Relaxed point defects in In2SnS (I-42d)

Each is one defect in a periodic cell, named by the atoms that it adds and removes. Nearby atoms may have rearranged, and its site needn't be the most stable one. Unless it was free, the lattice is the bulk crystal's, which may come from another functional.

One interstitial Sn atom (In24S12Sn13, charge -2), loosely relaxed in r2SCAN+rVV10:
49
Lattice="3.0978 -9.2935 -6.3632 3.0978 9.2935 -6.3632 9.2935 -3.0978 6.3632" pbc="T T T"
Sn 6.123 3.121 -9.542
Sn 6.038 -2.976 -9.43
In 8.333 -1.891 -8.412
In 4.639 1.241 -8.152
In 4.552 -4.751 -7.888
S 8.382 -0.106 -6.748
Sn 3.26 2.984 -6.481
S 6.149 -6.246 -6.41
S 12.216 0.071 -6.414
S 6.049 6.233 -6.366
Sn 9.439 -3.404 -6.334
Sn 15.304 -3.031 -6.336
Sn 6.006 0.073 -6.052
Sn 9.247 3.27 -6.093
In 10.49 -1.264 -4.963
In 4.663 -7.728 -4.81
In 7.631 -4.801 -4.783
In 4.461 4.751 -4.772
In 13.698 -4.49 -4.625
In 4.741 -1.893 -4.623
In 7.319 1.945 -4.503
S 6.304 -9.305 -3.572
S 12.113 -2.973 -3.25
Sn 3.091 -0.134 -3.19
Sn 9.148 0.31 -3.15
S 12.338 3.148 -3.158
Sn 9.207 6.228 -3.198
Sn 9.238 -6.317 -3.105
S 6.232 -3.286 -3.082
S 5.977 3.444 -2.918
In 10.853 -4.562 -1.651
In 7.838 -1.663 -1.707
In 4.621 1.625 -1.657
In 10.71 -10.673 -1.609
In 7.439 -7.751 -1.506
In 4.563 -4.606 -1.473
In 1.41 -1.562 -1.537
In 10.941 1.588 -1.513
In 8.011 4.38 -1.458
Sn 6.279 -0.016 -0.141
S 9.374 -3.05 -0.047
Sn 12.231 -6.255 0.06
S 9.46 2.967 0.178
In 4.605 -1.59 1.356
In 10.571 -7.793 1.604
In 7.942 -4.446 1.615
In 10.859 -1.542 1.571
In 7.819 1.488 1.608
S 9.302 -0.041 3.166

One interstitial Sn atom (In24S12Sn13, charge +1, atomic moments summing to 0.6 μB), relaxed in r2SCAN+rVV10:
49
Lattice="3.0978 -9.2935 -6.3632 3.0978 9.2935 -6.3632 9.2935 -3.0978 6.3632" pbc="T T T"
Sn 6.078 -3.151 -9.629
In 7.739 -1.331 -8.392
In 4.538 1.462 -8.188
In 4.612 -4.723 -7.887
S 6.756 0.641 -7.042
S 6.194 -6.192 -6.396
Sn 9.066 -2.948 -6.436
S 6.174 6.169 -6.381
Sn 15.417 -3.104 -6.304
Sn 3.123 -2.983 -6.337
Sn 7.203 -0.956 -5.107
In 10.954 -1.542 -4.932
In 4.65 4.672 -4.885
In 4.726 -7.689 -4.833
In 7.632 -4.709 -4.755
In 13.716 -4.647 -4.776
In 7.814 1.971 -4.486
In 4.653 -1.744 -4.401
S 6.29 -9.22 -3.398
Sn 2.997 -6.144 -3.333
S 12.244 -3.127 -3.267
Sn 9.323 -6.209 -3.167
Sn 9.327 -0.124 -3.155
S 12.309 3.095 -3.198
Sn 9.214 6.231 -3.157
Sn 2.947 -0.056 -3.078
S 6.028 3.206 -3.135
S 6.134 -3.393 -2.951
In 10.878 -10.755 -1.632
In 7.765 -7.908 -1.634
In 10.805 -4.515 -1.56
In 7.688 -1.79 -1.571
In 4.583 1.601 -1.601
In 10.769 1.719 -1.557
In 7.609 4.623 -1.561
In 4.51 -4.797 -1.46
In 1.404 -1.722 -1.511
S 9.343 -9.285 -0.059
Sn 12.351 -0.065 -0.093
Sn 6.252 0.025 -0.077
Sn 6.379 -6.178 0.022
S 9.313 -3.065 0.034
S 9.196 3.14 -0.045
In 10.678 -7.631 1.494
In 4.6 -1.561 1.461
In 7.857 -4.534 1.642
In 10.757 -1.534 1.618
In 7.851 1.534 1.596
S 9.313 0.024 3.188

One interstitial Sn atom (In24S12Sn13, charge +3, atomic moments summing to 0.6 μB), relaxed in r2SCAN+rVV10:
49
Lattice="3.0978 -9.2935 -6.3632 3.0978 9.2935 -6.3632 9.2935 -3.0978 6.3632" pbc="T T T"
Sn 6.232 -3.021 -9.678
In 4.676 1.919 -8.395
In 7.748 -1.314 -8.118
In 4.835 -4.643 -7.943
S 6.28 0.408 -6.797
Sn 9.14 -3.044 -6.469
S 6.296 -6.155 -6.4
S 6.262 6.127 -6.313
Sn 9.386 2.848 -6.091
Sn 3.889 -0.121 -5.937
In 10.929 -1.567 -4.985
In 13.856 -4.627 -4.927
In 4.812 -7.65 -4.83
In 4.728 4.58 -4.815
In 7.662 -4.587 -4.722
In 7.541 1.378 -4.664
In 4.057 -2.624 -3.869
Sn 3.308 -5.725 -3.471
S 12.48 -2.926 -3.422
S 6.239 -9.164 -3.239
Sn 9.353 -6.136 -3.164
Sn 9.247 -0.243 -3.225
S 6.183 3.092 -3.228
Sn 3.117 0.069 -3.057
S 12.343 3.033 -3.109
Sn 9.266 6.239 -3.116
S 6.314 -3.279 -2.838
In 10.841 -4.222 -1.8
In 10.93 -10.712 -1.652
In 10.669 1.547 -1.655
In 7.78 -7.801 -1.592
In 7.665 4.57 -1.599
In 1.571 -1.823 -1.541
In 4.821 1.685 -1.51
In 7.81 -1.712 -1.398
In 4.795 -4.761 -1.273
Sn 12.29 -6.125 -0.182
S 9.317 -9.325 -0.087
Sn 0.118 0.054 -0.061
S 9.285 3.129 -0.095
Sn 12.309 -0.101 -0.004
S 9.346 -3.155 0.15
Sn 6.284 0.017 0.116
In 10.52 -7.615 1.421
In 4.545 -1.527 1.615
In 7.927 1.664 1.607
In 7.808 -4.634 1.697
In 10.596 -1.511 1.768
S 9.325 0.172 3.266

One interstitial In atom (In25S12Sn12, charge +3), relaxed in r2SCAN+rVV10:
49
Lattice="3.0978 -9.2935 -6.3632 3.0978 9.2935 -6.3632 9.2935 -3.0978 6.3632" pbc="T T T"
S 9.24 0.003 -9.55
Sn 6.132 3.174 -9.516
Sn 6.404 -3.114 -9.425
In 4.718 1.238 -8.123
In 4.675 -4.77 -7.832
In 7.881 -1.314 -7.773
Sn 3.255 3.102 -6.536
Sn 9.266 -3.266 -6.359
S 12.351 -0.021 -6.37
S 6.163 -6.235 -6.281
Sn 3.093 -3.084 -6.339
S 6.18 0.006 -6.343
Sn 9.283 3.097 -6.343
In 10.918 -1.61 -4.853
In 13.875 -4.585 -4.82
In 7.628 1.563 -4.761
In 4.906 4.64 -4.827
In 4.663 -7.738 -4.704
In 7.537 -4.667 -4.713
In 4.734 -1.549 -4.749
Sn 9.266 -0.084 -3.256
S 12.338 -3.182 -3.227
S 6.138 -3.093 -3.183
S 6.172 3.057 -3.191
Sn 9.191 -6.176 -3.117
Sn 3.156 0.035 -3.138
In 10.869 1.63 -1.807
In 1.546 -1.683 -1.672
In 7.746 4.511 -1.697
In 7.684 -7.886 -1.567
In 10.829 -4.599 -1.591
In 4.66 -4.542 -1.556
In 7.725 -1.681 -1.627
In 10.778 -10.748 -1.548
In 4.635 1.702 -1.514
S 3.11 -3.063 -0.059
S 9.304 -3.099 -0.079
Sn 6.133 -0.087 -0.05
Sn 0.072 0.006 -0.064
S 9.291 3.031 -0.026
In 10.685 -7.762 1.539
In 7.85 -4.6 1.529
In 10.765 -1.688 1.53
In 4.474 -1.559 1.602
In 7.583 1.544 1.584
In 10.917 1.523 1.593
S 9.291 -6.148 3.089
Sn 6.209 -3.074 3.139
S 9.267 0.015 3.143

One interstitial In atom (In25S12Sn12, charge +1), relaxed in r2SCAN+rVV10:
49
Lattice="3.0978 -9.2935 -6.3632 3.0978 9.2935 -6.3632 9.2935 -3.0978 6.3632" pbc="T T T"
Sn 6.255 -3.124 -9.454
S 9.231 0.005 -9.542
In 4.664 1.356 -8.081
In 4.627 -4.909 -7.878
In 7.78 -1.379 -7.833
Sn 9.298 -3.168 -6.374
Sn 3.12 -3.114 -6.398
S 6.143 0.016 -6.371
Sn 9.314 3.037 -6.362
S 6.231 -6.238 -6.309
S 12.389 -0.056 -6.346
Sn 3.203 9.215 -6.286
In 4.768 4.683 -4.87
In 13.824 -4.597 -4.773
In 4.77 -1.615 -4.772
In 10.894 -1.545 -4.791
In 7.613 1.536 -4.772
In 4.724 -7.701 -4.73
In 7.661 -4.688 -4.743
S 6.132 3.112 -3.283
Sn 9.285 -6.289 -3.182
Sn 3.065 -6.129 -3.175
S 6.219 -3.137 -3.186
S 12.322 -3.136 -3.204
Sn 9.256 -0.022 -3.175
Sn 3.205 -0.062 -3.127
In 7.663 4.691 -1.864
In 10.771 1.768 -1.703
In 7.741 -7.93 -1.584
In 4.696 -4.571 -1.566
In 10.803 -4.608 -1.604
In 1.563 -1.692 -1.615
In 7.719 -1.672 -1.573
In 4.671 1.717 -1.599
In 10.762 -10.986 -1.436
S 9.297 3.431 -0.31
Sn 12.405 -0.015 -0.121
S 3.154 -3.081 -0.036
S 9.316 -3.114 -0.038
Sn 6.215 0.066 -0.037
In 10.71 -7.741 1.541
In 7.833 -4.629 1.541
In 4.494 -1.415 1.512
In 10.787 -1.722 1.637
In 7.882 1.519 1.606
In 10.615 1.514 1.59
Sn 6.178 -2.988 3.009
S 9.288 -6.154 3.123
S 9.322 -0.373 3.468

One interstitial In atom (In25S12Sn12, charge +2, atomic moments summing to 0.6 μB), relaxed in r2SCAN+rVV10:
49
Lattice="3.0978 -9.2935 -6.3632 3.0978 9.2935 -6.3632 9.2935 -3.0978 6.3632" pbc="T T T"
Sn 6.328 -3.058 -9.438
In 4.752 1.3 -8.096
In 4.648 -4.778 -7.858
In 7.882 -1.344 -7.806
Sn 3.194 3.03 -6.496
S 6.187 -0.006 -6.35
S 12.362 -0.032 -6.359
Sn 9.285 3.065 -6.362
S 6.195 -6.217 -6.331
Sn 9.293 -3.218 -6.339
In 4.719 -7.734 -4.753
In 13.857 -4.56 -4.785
In 4.741 -1.57 -4.769
In 10.917 -1.574 -4.806
In 7.618 1.553 -4.761
In 4.808 4.659 -4.832
In 7.583 -4.675 -4.728
S 6.168 -9.281 -3.196
Sn 9.262 -6.21 -3.163
Sn 3.084 -6.139 -3.198
S 6.161 -3.112 -3.19
S 12.348 -3.135 -3.197
Sn 9.255 -0.054 -3.216
S 6.15 3.091 -3.228
Sn 3.154 -0.014 -3.138
In 10.846 1.642 -1.738
In 7.704 4.572 -1.728
In 7.73 -7.882 -1.586
In 4.663 -4.555 -1.566
In 10.821 -4.576 -1.597
In 1.55 -1.702 -1.641
In 7.714 -1.681 -1.611
In 4.647 1.705 -1.573
In 10.774 -10.82 -1.517
S 9.275 -3.12 -0.053
Sn 6.159 -0.026 -0.052
S 9.276 3.182 -0.14
Sn 12.369 -6.186 0.01
S 3.114 -3.086 -0.04
Sn 0.071 -0.021 -0.031
In 10.692 -7.765 1.553
In 7.82 -4.639 1.552
In 10.746 -1.713 1.568
In 4.501 -1.525 1.571
In 7.734 1.53 1.57
In 10.803 1.527 1.593
S 9.283 -6.178 3.118
Sn 6.187 -3.063 3.116
S 9.253 -0.125 3.269

S in place of one In atom (In23S13Sn12, charge +3), relaxed in r2SCAN+rVV10:
48
Lattice="3.0978 -9.2935 -6.3632 3.0978 9.2935 -6.3632 9.2935 -3.0978 6.3632" pbc="T T T"
Sn 6.138 0.013 -12.486
Sn 6.332 -2.975 -9.686
Sn 6.076 2.798 -9.646
S 9.378 -0.358 -9.244
In 4.461 -4.53 -8.212
In 4.603 1.267 -7.832
In 7.751 -1.621 -7.723
S 6.268 -5.73 -6.864
S 6.261 -0.041 -6.269
Sn 3.161 3.054 -6.277
Sn 9.488 -3.302 -6.198
S 4.381 -7.671 -4.903
In 7.372 -4.671 -4.883
In 7.739 1.564 -4.795
In 4.88 4.647 -4.83
In 4.681 -1.477 -4.744
In 10.974 -1.457 -4.735
In 13.595 -4.623 -4.629
Sn 9.28 -6.129 -3.326
S 6.097 -3.125 -3.236
S 6.297 3.126 -3.246
S 12.248 -3.115 -3.064
Sn 9.3 0.039 -3.105
Sn 3.094 0.072 -3.093
In 7.697 -7.932 -1.749
In 4.641 -4.743 -1.734
In 10.73 -10.664 -1.606
In 7.641 -1.655 -1.623
In 11.019 1.617 -1.592
In 4.639 1.863 -1.643
In 7.838 4.459 -1.618
In 10.603 -4.481 -1.533
In 1.694 -1.587 -1.374
Sn 12.335 -6.079 -0.05
Sn 6.07 0.063 -0.064
S 9.34 -9.217 -0.008
Sn 6.319 -6.206 -0.043
S 3.272 -3.188 -0.028
S 9.209 -3.006 0.039
S 9.422 3.084 -0.023
In 7.845 1.561 1.449
In 10.81 -7.714 1.582
In 8.02 -4.767 1.62
In 10.707 -1.553 1.645
In 4.589 -1.541 1.689
Sn 6.327 -3.21 3.138
S 9.189 0.03 3.136
S 9.477 -6.159 3.301

S in place of one In atom (In23S13Sn12, charge +1), relaxed in r2SCAN+rVV10:
48
Lattice="3.0978 -9.2935 -6.3632 3.0978 9.2935 -6.3632 9.2935 -3.0978 6.3632" pbc="T T T"
Sn 6.038 2.791 -9.675
Sn 6.219 -3.061 -9.569
S 9.195 0.009 -9.51
In 7.814 -1.463 -7.967
In 4.812 -4.783 -7.877
In 4.579 1.239 -7.883
S 6.449 -6.1 -6.476
Sn 3.165 3.092 -6.369
Sn 15.123 -3.194 -6.326
Sn 3.218 -3.125 -6.314
Sn 9.36 -3.066 -6.349
S 6.252 -0.05 -6.338
S 3.794 -7.372 -5.447
In 7.764 -4.676 -4.808
In 7.673 1.548 -4.788
In 4.792 4.704 -4.833
In 4.8 -1.547 -4.701
In 10.938 -1.493 -4.74
In 13.592 -4.772 -4.633
S 6.279 3.179 -3.254
Sn 9.317 -6.253 -3.15
S 6.252 -3.16 -3.211
S 12.245 -3.158 -3.122
Sn 9.258 0.004 -3.122
Sn 3.239 0.087 -3.097
In 4.666 -4.703 -1.796
In 10.7 -10.501 -1.656
In 7.694 -7.95 -1.695
In 7.744 -1.74 -1.553
In 10.906 1.634 -1.61
In 4.826 1.782 -1.571
In 7.778 4.552 -1.567
In 10.816 -4.657 -1.475
In 1.637 -1.497 -1.489
S 3.167 -3.131 -0.092
Sn 6.239 -6.207 -0.03
S 9.364 -3.1 0.037
Sn 6.236 -0.032 0.011
S 9.294 3.031 -0.029
S 9.293 -9.206 0.073
In 7.897 -4.642 1.581
In 10.826 -1.56 1.637
In 7.894 1.494 1.639
In 10.744 -7.645 1.676
In 4.455 -1.429 1.654
Sn 6.224 -3.086 3.162
S 9.335 -6.068 3.282
S 9.383 0.014 3.255

S in place of one In atom (In23S13Sn12, charge +2, atomic moments summing to 0.6 μB), relaxed in r2SCAN+rVV10:
48
Lattice="3.0978 -9.2935 -6.3632 3.0978 9.2935 -6.3632 9.2935 -3.0978 6.3632" pbc="T T T"
Sn 6.088 2.786 -9.666
Sn 6.292 -2.967 -9.642
S 9.293 -0.161 -9.381
In 4.491 -4.597 -8.124
In 4.62 1.255 -7.853
In 7.842 -1.552 -7.832
S 6.464 -5.623 -6.899
S 6.287 -0.046 -6.311
Sn 3.171 3.063 -6.331
Sn 9.413 -3.183 -6.219
Sn 15.343 -3.115 -6.192
S 4.204 -7.482 -5.197
In 7.583 -4.729 -4.783
In 7.724 1.565 -4.791
In 4.826 4.66 -4.82
In 4.782 -1.507 -4.744
In 10.971 -1.498 -4.69
In 13.579 -4.663 -4.644
S 6.292 3.142 -3.26
Sn 9.285 -6.301 -3.186
S 6.165 -3.147 -3.225
Sn 9.333 6.082 -3.215
S 12.248 -3.148 -3.059
Sn 3.154 0.04 -3.123
Sn 9.278 0.024 -3.104
In 4.662 -4.736 -1.759
In 10.667 -10.641 -1.641
In 7.734 -8.027 -1.639
In 7.643 -1.655 -1.589
In 10.972 1.625 -1.6
In 4.663 1.848 -1.648
In 7.765 4.497 -1.553
In 10.628 -4.55 -1.517
In 1.695 -1.56 -1.397
Sn 6.296 -6.229 -0.049
Sn 12.376 -6.085 -0.004
S 3.234 -3.189 -0.043
S 9.231 -3.033 0.038
Sn 6.077 0.054 -0.049
S 9.366 3.058 -0.004
S 9.356 -9.263 0.096
In 7.851 1.51 1.506
In 7.953 -4.731 1.602
In 10.769 -1.576 1.612
In 10.809 -7.668 1.66
In 4.538 -1.496 1.69
S 9.252 -0.02 3.159
S 9.412 -6.106 3.306

Sn in place of one S atom (In24S11Sn13, charge -2), relaxed in r2SCAN+rVV10:
48
Lattice="3.0978 -9.2935 -6.3632 3.0978 9.2935 -6.3632 9.2935 -3.0978 6.3632" pbc="T T T"
Sn 6.148 0.002 -12.63
Sn 6.3 -3.121 -9.497
Sn 6.078 3.119 -9.507
In 4.509 1.338 -8.057
In 7.891 -1.389 -8.026
In 4.634 -4.703 -7.938
S 6.176 -6.217 -6.372
Sn 9.293 -3.149 -6.44
Sn 6.209 -0.003 -6.388
S 12.358 -0.029 -6.416
Sn 9.335 3.119 -6.238
In 7.65 -4.671 -4.806
In 10.82 -1.518 -4.836
In 4.734 4.604 -4.798
In 4.706 -7.688 -4.72
In 13.845 -4.692 -4.655
In 4.825 -1.671 -4.727
In 7.559 1.66 -4.682
S 6.277 -9.275 -3.299
S 12.253 -3.103 -3.293
Sn 9.264 -6.212 -3.162
Sn 3.077 -0.108 -3.224
Sn 9.332 0.134 -3.202
S 6.204 -3.195 -3.118
S 6.181 3.18 -3.076
In 7.806 -1.629 -1.689
In 10.858 -10.759 -1.591
In 7.688 -7.831 -1.565
In 10.846 -4.554 -1.607
In 4.59 1.613 -1.643
In 10.878 1.72 -1.555
In 4.643 -4.636 -1.54
In 1.503 -1.612 -1.531
In 7.834 4.509 -1.519
Sn 6.221 -0.011 -0.087
Sn 12.429 0.016 -0.099
Sn 12.347 -6.186 0.037
S 3.1 -3.099 -0.003
S 9.361 -3.028 -0.047
S 9.323 3.07 0.095
In 10.688 -7.759 1.536
In 7.943 -4.556 1.541
In 4.61 -1.58 1.527
In 10.821 -1.499 1.583
In 7.798 1.517 1.603
S 9.297 -6.146 3.163
Sn 6.221 -3.123 3.177
S 9.295 0.004 3.177

Sn in place of one S atom (In24S11Sn13, charge -1, atomic moments summing to 0.6 μB), relaxed in r2SCAN+rVV10:
48
Lattice="3.0978 -9.2935 -6.3632 3.0978 9.2935 -6.3632 9.2935 -3.0978 6.3632" pbc="T T T"
Sn 6.155 0.012 -12.644
Sn 6.197 -3.162 -9.564
In 7.766 -1.403 -8.126
In 4.637 1.334 -8.138
In 4.611 -4.744 -7.932
S 6.191 -6.214 -6.389
Sn 9.222 -3.079 -6.428
S 12.361 -0.032 -6.407
Sn 3.194 3.045 -6.44
Sn 6.199 -0.021 -6.259
S 6.205 6.195 -6.339
Sn 9.37 3.122 -6.236
In 4.721 -7.684 -4.75
In 7.654 -4.683 -4.801
In 10.824 -1.495 -4.826
In 4.76 4.603 -4.8
In 13.804 -4.678 -4.726
In 4.776 -1.739 -4.674
In 7.589 1.723 -4.654
S 6.242 -9.268 -3.281
S 12.268 -3.085 -3.298
Sn 9.289 -6.213 -3.167
Sn 3.044 -6.122 -3.184
Sn 3.078 -0.117 -3.19
Sn 9.315 0.121 -3.182
S 6.214 -3.216 -3.105
S 6.174 3.209 -3.065
In 7.789 -1.644 -1.672
In 10.867 -10.749 -1.599
In 7.7 -7.837 -1.572
In 10.856 -4.54 -1.608
In 4.601 1.613 -1.637
In 10.899 1.675 -1.551
In 4.661 -4.626 -1.502
In 1.505 -1.631 -1.511
In 7.802 4.578 -1.523
Sn 6.224 -0.005 -0.08
Sn 12.34 -6.202 0.026
S 9.363 -3.031 -0.043
S 9.307 3.077 0.031
In 10.661 -7.748 1.541
In 4.601 -1.55 1.54
In 7.951 -4.549 1.567
In 10.828 -1.541 1.59
In 7.819 1.52 1.589
S 9.314 -0.013 3.149
S 9.297 -6.158 3.19
Sn 6.219 -3.095 3.172

In in place of one S atom (In25S11Sn12, charge +1), relaxed in r2SCAN+rVV10:
48
Lattice="3.0978 -9.2935 -6.3632 3.0978 9.2935 -6.3632 9.2935 -3.0978 6.3632" pbc="T T T"
Sn 6.253 -3.097 -9.642
In 4.954 0.98 -8.361
In 7.283 -1.028 -8.057
In 4.717 -4.73 -8.036
Sn 3.454 2.874 -6.566
Sn 8.956 -2.757 -6.476
Sn 3.166 -9.231 -6.351
S 6.24 -6.132 -6.396
Sn 9.308 2.932 -6.173
In 5.406 0.452 -5.54
In 13.833 -4.73 -4.894
In 10.871 -1.496 -4.883
In 4.76 -7.592 -4.776
In 7.682 -4.578 -4.807
In 4.804 4.593 -4.807
In 7.665 1.624 -4.372
In 4.364 -2.079 -4.294
S 12.294 -3.144 -3.399
S 6.115 -9.218 -3.215
Sn 9.282 -6.183 -3.186
Sn 3.032 -6.072 -3.205
Sn 3.089 0.141 -3.163
S 6.191 -3.264 -2.969
Sn 9.365 -0.088 -3.041
S 6.222 3.291 -2.975
In 10.97 -10.718 -1.69
In 7.696 -7.852 -1.609
In 10.816 -4.474 -1.631
In 1.584 -1.68 -1.563
In 10.977 1.619 -1.586
In 7.721 -1.692 -1.494
In 4.725 1.717 -1.526
In 4.659 -4.722 -1.386
In 7.682 4.8 -1.441
S 9.286 -9.343 -0.097
Sn 12.347 -6.228 -0.113
S 9.275 3.11 -0.098
S 3.149 -3.092 0.015
S 9.296 -3.124 0.061
Sn 6.196 0.013 0.054
In 10.804 -1.495 1.424
In 10.639 -7.758 1.466
In 4.493 -1.488 1.638
In 7.875 1.604 1.576
In 7.817 -4.633 1.651
S 9.382 0.044 3.057
S 9.335 -6.167 3.177
Sn 6.179 -3.026 3.212

In in place of one S atom (In25S11Sn12, charge +3), relaxed in r2SCAN+rVV10:
48
Lattice="3.0978 -9.2935 -6.3632 3.0978 9.2935 -6.3632 9.2935 -3.0978 6.3632" pbc="T T T"
Sn 6.129 -3.058 -9.78
In 4.743 1.288 -8.397
In 7.49 -1.201 -8.203
In 4.804 -4.643 -7.943
Sn 9.053 -2.787 -6.482
Sn 3.221 2.928 -6.544
S 6.338 -6.063 -6.361
Sn 3.27 -2.878 -6.376
S 6.235 6.174 -6.34
Sn 9.176 2.724 -6.059
In 5.088 -0.092 -5.833
In 13.835 -4.613 -5.045
In 10.95 -1.418 -4.986
In 4.732 4.584 -4.863
In 4.874 -7.604 -4.836
In 7.748 -4.5 -4.731
In 7.357 1.325 -4.472
In 4.236 -2.255 -3.822
S 12.314 -3.08 -3.499
S 6.2 -9.186 -3.253
Sn 3.184 -6.04 -3.278
S 12.391 3.079 -3.165
Sn 9.328 -6.138 -3.128
Sn 9.303 -0.168 -3.134
Sn 3.164 0.278 -3.143
S 6.161 3.229 -3.112
S 6.268 -3.322 -2.799
In 10.968 -10.677 -1.724
In 7.705 -7.785 -1.576
In 10.838 -4.377 -1.613
In 1.63 -1.734 -1.639
In 10.778 1.64 -1.626
In 7.628 4.727 -1.549
In 7.811 -1.729 -1.411
In 4.822 1.76 -1.443
In 4.689 -4.792 -1.27
S 9.398 -9.239 -0.115
Sn 0.171 0.128 -0.098
S 9.223 3.153 -0.12
Sn 6.301 0.029 0.093
S 9.276 -3.196 0.182
In 10.731 -7.65 1.478
In 10.699 -1.488 1.497
In 4.528 -1.491 1.589
In 7.92 1.653 1.647
In 7.713 -4.732 1.686
Sn 6.159 -3.026 3.212
S 9.43 0.124 3.17

In in place of one S atom (In25S11Sn12, charge -1), relaxed in r2SCAN+rVV10:
48
Lattice="3.0978 -9.2935 -6.3632 3.0978 9.2935 -6.3632 9.2935 -3.0978 6.3632" pbc="T T T"
Sn 6.172 0.046 -12.606
Sn 6.134 -3.221 -9.692
In 7.35 -1.174 -8.269
In 4.989 1.028 -8.317
In 4.606 -4.767 -7.977
S 6.238 -6.196 -6.464
Sn 8.965 -2.796 -6.48
Sn 3.495 2.79 -6.512
S 12.333 -0.038 -6.416
S 6.215 6.216 -6.304
In 6.164 0.021 -5.838
In 4.751 -7.572 -4.793
In 13.737 -4.711 -4.831
In 7.688 -4.645 -4.841
In 10.769 -1.451 -4.82
In 4.794 4.556 -4.827
In 4.739 -1.945 -4.649
In 7.703 1.836 -4.524
S 12.265 -3.1 -3.353
S 6.157 -9.213 -3.266
Sn 9.315 -6.215 -3.216
Sn 3.04 -6.064 -3.201
Sn 3.111 -0.175 -3.213
Sn 9.31 0.095 -3.063
S 12.389 3.135 -3.116
S 6.205 -3.313 -3.039
S 6.199 3.285 -2.997
In 4.637 1.596 -1.69
In 10.923 -10.726 -1.612
In 7.7 -7.828 -1.604
In 10.857 -4.528 -1.626
In 7.747 -1.7 -1.623
In 1.519 -1.602 -1.479
In 11.036 1.532 -1.476
In 4.637 -4.66 -1.42
In 7.678 4.771 -1.45
Sn 6.204 -0.006 -0.063
S 9.27 3.083 -0.081
Sn 12.287 -6.273 -0.015
S 9.369 -3.052 -0.019
Sn 6.335 -6.163 0.147
In 10.919 -1.582 1.531
In 7.864 1.522 1.541
In 10.579 -7.744 1.552
In 7.939 -4.528 1.642
In 4.564 -1.492 1.594
S 9.37 -0.038 3.055
Sn 6.197 -3.039 3.215

In in place of one S atom (In25S11Sn12, charge -3), loosely relaxed in r2SCAN+rVV10:
48
Lattice="3.0978 -9.2935 -6.3632 3.0978 9.2935 -6.3632 9.2935 -3.0978 6.3632" pbc="T T T"
Sn 6.182 -0.07 -12.647
Sn 6.141 2.951 -9.505
Sn 6.422 -2.834 -9.187
In 4.687 -4.684 -7.981
In 4.358 1.436 -7.987
In 7.505 -0.463 -7.852
Sn 8.8 -2.802 -6.604
S 12.336 -0.135 -6.464
S 6.251 -6.239 -6.395
Sn 9.299 2.927 -6.208
In 5.475 0.238 -5.763
In 10.694 -1.571 -4.941
In 4.811 -7.741 -4.822
In 7.834 -4.724 -4.838
In 5.021 -2.217 -4.762
In 4.658 4.819 -4.653
In 13.846 -4.731 -4.579
In 7.472 1.622 -4.535
S 6.379 -9.257 -3.403
Sn 3.226 -0.182 -3.428
S 12.194 -3.043 -3.308
Sn 9.376 0.117 -3.184
Sn 9.408 -6.222 -3.118
S 6.16 3.329 -3.014
S 6.296 -3.436 -2.928
In 7.875 -1.699 -1.682
In 4.625 1.601 -1.739
In 10.94 -10.792 -1.635
In 7.744 -7.85 -1.622
In 1.579 -1.584 -1.636
In 10.971 -4.545 -1.539
In 10.711 1.866 -1.493
In 7.595 4.859 -1.459
In 4.585 -4.766 -1.436
Sn 6.268 -0.01 -0.171
S 3.132 -3.082 -0.018
S 9.375 -3.093 0.001
Sn 12.376 0.261 -0.045
Sn 12.254 -6.4 0.089
S 9.144 3.289 0.065
In 7.898 -4.673 1.531
In 4.697 -1.559 1.486
In 7.83 1.523 1.537
In 10.603 -7.951 1.629
In 10.873 -1.486 1.562
S 9.344 0 3.131
S 9.298 -6.192 3.176
Sn 6.245 -3.137 3.162
